Relaxed surfaces of NbGeIr (F-43m)

Miller indices refer to the conventional cell with roughly a = 6.0 Å. A slab's termination, or an adsorbate's site, needn't be the most stable one. Unless it was free, the lattice is the bulk crystal's, which may come from another functional.

A (111) slab (5 Ge, 5 Ir and 5 Nb atoms), relaxed in r2SCAN with the first 7 atoms held:
15
Lattice="4.2333 0 0 -2.1167 3.6662 0 0 0 30.3342" pbc="T T F"
Ir 0 0 11.711
Nb 0 2.444 12.575
Ge 0 0 14.303
Ir 0 2.444 15.167
Nb 2.117 1.222 16.031
Ge 0 2.444 17.759
Ir 2.117 1.222 18.624
Ge 0 2.444 7.666
Ir 2.117 1.222 8.315
Nb 0 0 9.085
Ge 2.117 1.222 10.856
Nb 0 0 19.466
Ge 2.117 1.222 21.246
Ir 0 0 22.076
Nb 0 2.444 22.847

A (110) slab (7 Ge, 7 Ir and 7 Nb atoms), relaxed in r2SCAN:
21
Lattice="4.2333 0 0 0 5.9868 0 0 0 27.48" pbc="T T F"
Ge 0 2.949 7.375
Nb 0 5.931 7.418
Ir 2.117 1.433 7.525
Nb 2.117 3.01 9.471
Ir 0 4.535 9.502
Ge 2.117 5.984 9.536
Nb 0 0.027 11.631
Ir 2.117 1.515 11.625
Ge 0 3.016 11.618
Ge 2.117 0.022 13.74
Nb 2.117 3.017 13.74
Ir 0 4.516 13.74
Nb 0 0.027 15.849
Ir 2.117 1.515 15.855
Ge 0 3.016 15.861
Ge 2.117 5.984 17.944
Nb 2.117 3.01 18.009
Ir 0 4.535 17.978
Ir 2.117 1.433 19.955
Ge 0 2.949 20.105
Nb 0 5.931 20.062

A (331) slab (10 Ge, 10 Ir and 10 Nb atoms), relaxed in r2SCAN with the first 12 atoms held:
30
Lattice="4.2333 0 0 2.1167 9.2263 0 0 0 27.828" pbc="T T F"
Ge 4.233 3.885 11.51
Ir 2.117 2.428 11.854
Nb 4.233 0.971 12.197
Ge 2.117 7.284 12.884
Ir 4.233 5.827 13.227
Nb 2.117 4.37 13.571
Ge 2.117 1.457 14.257
Ir 0 0 14.601
Nb 4.233 7.77 14.944
Ge 4.233 4.856 15.631
Ir 2.117 3.399 15.974
Nb 4.233 1.942 16.318
Ge 4.233 2.638 7.685
Ir 2.117 1.31 7.927
Nb 2.117 9.059 8.134
Ge 2.117 6.258 8.77
Ir 4.233 4.825 9.128
Nb 2.117 3.395 9.382
Ge 2.117 0.443 10.213
Ir 2.117 8.249 10.494
Nb 4.233 6.774 10.805
Ge 2.117 8.278 17.024
Ir 4.233 6.847 17.338
Nb 2.117 5.378 17.665
Ge 2.117 2.345 18.378
Ir 4.233 0.943 18.758
Nb 4.233 8.68 19.077
Ge 4.233 5.778 19.751
Ir 2.117 4.29 19.916
Nb 4.233 2.96 20.342

A (311) slab (9 Ge, 9 Ir and 9 Nb atoms), relaxed in r2SCAN with the first 12 atoms held:
27
Lattice="4.2333 0 0 -2.1167 7.0202 0 0 0 30.5746" pbc="T T F"
Nb 2.117 0.638 12.354
Ir 0 5.106 12.805
Ge 0 2.553 13.257
Nb 2.117 4.467 14.159
Ir 2.117 1.915 14.61
Ge 0 6.382 15.062
Nb 0 1.276 15.964
Ir 2.117 5.744 16.415
Ge 2.117 3.191 16.867
Nb 0 5.106 17.769
Ir 0 2.553 18.221
Ge 0 0 18.672
Ir 2.117 0.687 7.595
Ge 0 5.245 8.002
Nb 0 0.045 8.743
Ir 2.117 4.559 9.243
Ge 2.117 2.033 9.665
Nb 0 3.824 10.533
Ir 0 1.284 11.013
Ge 2.117 5.754 11.472
Nb 2.117 1.923 19.569
Ir 0 6.38 19.999
Ge 0 3.888 20.478
Nb 2.117 5.876 21.46
Ir 2.117 3.273 21.81
Ge 2.117 0.563 22.271
Nb 0 2.224 22.725
